Relaxed structures from a DFT study of the aqueous equilibrium CH3N5 ⇌ CH2N5⁻ + H⁺; ligand, in any protonation state: 5-aminotetrazolate

They can include metastable forms and fragments. Learned potentials proposed many of the starting structures.

A dissolved species (1 C, 3 H and 5 N atoms, singlet), relaxed in B3LYP-D4 in a continuum of water:
9
pbc="F F F"
N 0.38 -1.45 -0.198
C 0.004 -0.212 0.188
N 0.098 0.91 -0.558
N -0.321 1.961 0.184
N -0.651 1.482 1.329
N -0.47 0.144 1.384
H 0.068 -2.225 0.38
H 0.477 -1.641 -1.191
H 0.416 1.031 -1.519

A dissolved species with 12 outer waters (1 C, 27 H, 5 N and 12 O atoms, singlet), relaxed in B3LYP-D4 in a continuum of water:
45
pbc="F F F"
N 2.041 -0.275 -0.819
C 1.573 0.669 0.016
N 0.591 1.554 -0.261
N 0.432 2.362 0.803
N 1.281 1.985 1.689
N 2.012 0.946 1.254
H 2.571 -1.032 -0.383
H 1.418 -0.551 -1.584
H 0.004 1.673 -1.123
O -1.756 -2.669 -3.956
H -1.255 -3.307 -4.486
H -2.019 -3.16 -3.138
O 0.582 -2.139 1.751
H 1.508 -2.305 1.452
H 0.635 -1.301 2.237
O -2.464 -3.776 -1.53
H -2.022 -4.615 -1.332
H -2.002 -3.1 -0.972
O -0.201 -0.792 -2.654
H -0.606 0.098 -2.744
H -0.727 -1.409 -3.216
O -1.231 -1.697 -0.256
H -0.526 -1.856 0.42
H -0.783 -1.334 -1.058
O 1.754 3.261 4.18
H 1.564 2.8 3.328
H 1.34 2.704 4.856
O -3.19 2.337 -0.854
H -3.197 1.514 -0.306
H -2.779 3.017 -0.27
O -3.137 0.026 0.654
H -2.901 0.241 1.568
H -2.421 -0.586 0.341
O -1.09 1.817 -2.427
H -0.944 2.541 -3.055
H -1.928 2.039 -1.927
O 3.214 -2.42 0.932
H 3.675 -3.268 1.01
H 3.659 -1.803 1.564
O 4.026 -0.415 2.589
H 3.336 0.152 2.15
H 4.872 0.01 2.386
O -1.785 4.163 0.718
H -0.985 3.602 0.844
H -2.137 4.303 1.61

A dissolved species with 12 outer waters (1 C, 27 H, 5 N and 12 O atoms, singlet), relaxed in B3LYP-D4 in a continuum of water:
45
pbc="F F F"
N 1.239 -2.692 -0.745
C 0.192 -1.891 -0.446
N -0.4 -1.009 -1.276
N -1.328 -0.336 -0.578
N -1.308 -0.791 0.622
N -0.388 -1.759 0.755
H 1.422 -3.469 -0.092
H 1.397 -2.894 -1.729
H -0.217 -0.735 -2.283
O 2.386 -0.509 2.927
H 2.747 -0.631 2.017
H 1.83 -1.303 3.079
O -2.135 2.174 -1.572
H -2.492 2.687 -0.807
H -1.951 1.283 -1.193
O -2.958 3.343 0.789
H -3.92 3.37 0.908
H -2.646 2.627 1.392
O 3.281 -0.686 0.279
H 2.829 0.152 0.007
H 2.75 -1.397 -0.127
O 2.071 1.719 -0.166
H 1.478 1.969 -0.909
H 1.543 1.809 0.662
O -0.1 0.075 -3.736
H 0.261 0.921 -3.384
H -1.032 0.313 -3.957
O 0.473 2.427 -2.343
H 0.689 3.282 -2.744
H -0.475 2.491 -2.059
O -1.899 1.319 2.362
H -2.325 1.101 3.205
H -1.844 0.471 1.858
O 1.738 -4.719 1.31
H 1.438 -4.127 2.04
H 2.687 -4.845 1.464
O 0.736 -2.795 3.033
H 0.196 -2.433 2.278
H 0.11 -2.996 3.745
O 0.901 1.774 2.346
H -0.063 1.606 2.415
H 1.344 0.938 2.629
O -2.731 0.994 -4.022
H -2.672 1.545 -3.209
H -2.854 1.625 -4.747

A dissolved species with 12 outer waters (1 C, 27 H, 5 N and 12 O atoms, singlet), relaxed in B3LYP-D4 in a continuum of water:
45
pbc="F F F"
N 0.593 -2.254 -1.893
C 0.401 -1.027 -1.389
N 1.21 0.043 -1.562
N 0.661 1.096 -0.932
N -0.434 0.685 -0.403
N -0.645 -0.617 -0.654
H 0.025 -3.035 -1.527
H 1.495 -2.474 -2.304
H 2.138 0.12 -2.063
O -1.998 2.227 1.306
H -1.478 1.698 0.643
H -2.706 2.65 0.796
O 3.591 0.232 -2.852
H 4.272 -0.289 -2.399
H 3.935 1.165 -2.854
O -2.9 -1.737 0.508
H -3.121 -1.097 1.228
H -2.109 -1.341 0.052
O -0.945 -1.436 3.668
H -1.042 -2.25 3.122
H -1.027 -1.735 4.586
O -1.409 -3.542 1.879
H -2.045 -2.942 1.405
H -1.961 -4.216 2.304
O 1.378 3.83 -0.403
H 0.895 3.977 0.445
H 1.171 2.901 -0.644
O 4.417 2.81 -2.89
H 5.34 2.929 -3.16
H 4.351 3.227 -1.992
O 4.073 3.961 -0.438
H 3.083 3.921 -0.344
H 4.418 3.409 0.28
O -0.968 -4.442 -0.825
H -0.976 -4.252 0.136
H -1.892 -4.244 -1.1
O -0.113 4.161 1.918
H 0.35 3.877 2.721
H -0.81 3.476 1.769
O -3.115 0.009 2.642
H -2.353 -0.431 3.085
H -2.74 0.825 2.24
O -3.639 -3.678 -1.292
H -3.83 -3.266 -2.148
H -3.539 -2.926 -0.664

A dissolved species (1 C, 2 H and 5 N atoms, charge -1, singlet), relaxed in B3LYP-D4 in a continuum of water:
8
pbc="F F F"
N 1.112 -0.717 0.613
C 0.094 -0.021 -0.019
N -0.116 1.296 0.119
N -1.147 1.562 -0.712
N -1.526 0.464 -1.309
N -0.76 -0.568 -0.896
H 0.933 -1.714 0.709
H 1.411 -0.303 1.494

A dissolved species with 12 outer waters (1 C, 26 H, 5 N and 12 O atoms, charge -1, singlet), relaxed in B3LYP-D4 in a continuum of water:
44
pbc="F F F"
N 0.183 -2.767 -0.397
C -0.184 -1.492 -0.77
N -0.158 -0.423 0.039
N -0.51 0.611 -0.739
N -0.735 0.194 -1.948
N -0.537 -1.131 -2.013
H -0.209 -3.513 -0.985
H 0.064 -2.954 0.597
O -1.514 2.071 -3.828
H -2.423 1.862 -4.091
H -1.257 1.347 -3.194
O 0.435 0.311 2.611
H 0.225 -0.01 1.685
H 0.795 1.222 2.479
O 2.55 -1.309 3.152
H 2.984 -1.001 3.962
H 1.772 -0.703 3.027
O -1.059 -2.813 -4.105
H -0.327 -2.763 -4.738
H -0.841 -2.141 -3.395
O 3.055 -2.862 -0.865
H 2.084 -2.864 -0.707
H 3.394 -2.154 -0.272
O 1.315 2.883 2.074
H 0.588 3.087 1.43
H 1.19 3.511 2.802
O -1.442 4.361 -2.177
H -1.484 3.575 -2.766
H -1.203 3.994 -1.298
O -0.86 -4.88 -2.293
H -0.123 -5.462 -2.532
H -0.909 -4.218 -3.026
O -2.068 0.857 3.552
H -1.143 0.638 3.263
H -1.997 1.059 4.497
O -2.84 3.02 2.06
H -2.601 2.235 2.616
H -3.682 2.786 1.641
O -0.731 3.173 0.282
H -1.521 3.142 0.875
H -0.667 2.255 -0.101
O 3.963 -0.834 0.847
H 3.516 -0.999 1.715
H 4.911 -0.904 1.036

A dissolved species with 12 outer waters (1 C, 26 H, 5 N and 12 O atoms, charge -1, singlet), relaxed in B3LYP-D4 in a continuum of water:
44
pbc="F F F"
N 2.282 -0.97 1.152
C 0.94 -0.71 1.331
N 0.444 0.453 1.78
N -0.888 0.296 1.743
N -1.183 -0.888 1.302
N -0.054 -1.56 1.017
H 2.522 -1.969 1.123
H 2.88 -0.453 1.795
O 3.837 2.647 -0.112
H 3.679 1.769 -0.551
H 4.563 2.491 0.51
O -0.046 3.005 -1.367
H -0.999 2.838 -1.191
H 0.395 3.032 -0.482
O -0.617 -1.368 -1.985
H -0.385 -1.582 -1.063
H -1.524 -0.973 -1.931
O 0.965 0.803 -2.67
H 0.576 1.584 -2.204
H 0.384 0.041 -2.432
O 0.216 -4.265 0.563
H 0.039 -3.298 0.73
H -0.213 -4.734 1.294
O -2.751 2.426 -1.028
H -3.366 3.108 -1.337
H -3.001 2.246 -0.083
O 3.248 0.256 -1.272
H 2.91 -0.228 -0.482
H 2.434 0.451 -1.806
O -3.864 -1.059 0.684
H -4.308 -1.887 0.92
H -2.912 -1.165 0.956
O -3.302 1.685 1.533
H -3.812 0.872 1.355
H -2.397 1.331 1.733
O -3.119 -0.225 -1.874
H -2.998 0.731 -1.679
H -3.488 -0.587 -1.037
O 1.328 3.006 1.043
H 1.075 2.115 1.393
H 2.245 2.894 0.699
O 2.917 -3.914 0.979
H 3.374 -4.104 0.147
H 1.971 -4.14 0.807

A dissolved species with 12 outer waters (1 C, 26 H, 5 N and 12 O atoms, charge -1, singlet), relaxed in B3LYP-D4 in a continuum of water:
44
pbc="F F F"
N 1.949 -0.748 0.529
C 0.58 -0.87 0.606
N -0.232 0.003 1.231
N -1.479 -0.448 1
N -1.42 -1.523 0.275
N -0.142 -1.824 0
H 2.426 -1.604 0.225
H 2.383 -0.339 1.367
O 3.154 0.418 3.032
H 3.686 1.199 2.819
H 2.276 0.78 3.314
O -3.616 1.14 -0.084
H -3.791 0.564 -0.865
H -2.962 0.627 0.442
O 3.307 -3.269 -0.515
H 3.863 -3.025 -1.27
H 2.458 -3.579 -0.916
O 0.791 -3.981 -1.403
H 0.65 -3.814 -2.347
H 0.387 -3.195 -0.933
O 2.404 1.437 -1.243
H 2.017 1.228 -2.107
H 2.299 0.608 -0.709
O 0.622 1.324 3.615
H 0.705 2.275 3.376
H 0.242 0.902 2.807
O 0.432 2.637 0.299
H 1.181 2.347 -0.277
H 0.147 1.797 0.727
O -3.594 -2.814 -0.832
H -2.792 -2.412 -0.395
H -3.262 -3.596 -1.299
O -1.663 2.541 -1.529
H -2.393 2.16 -0.986
H -0.927 2.674 -0.887
O -3.804 -0.497 -2.363
H -3.791 -1.374 -1.915
H -2.862 -0.329 -2.593
O -1.077 0.171 -2.791
H -1.206 1.041 -2.334
H -0.596 -0.38 -2.154
O 0.939 3.953 2.644
H 1.869 4.218 2.707
H 0.839 3.578 1.733
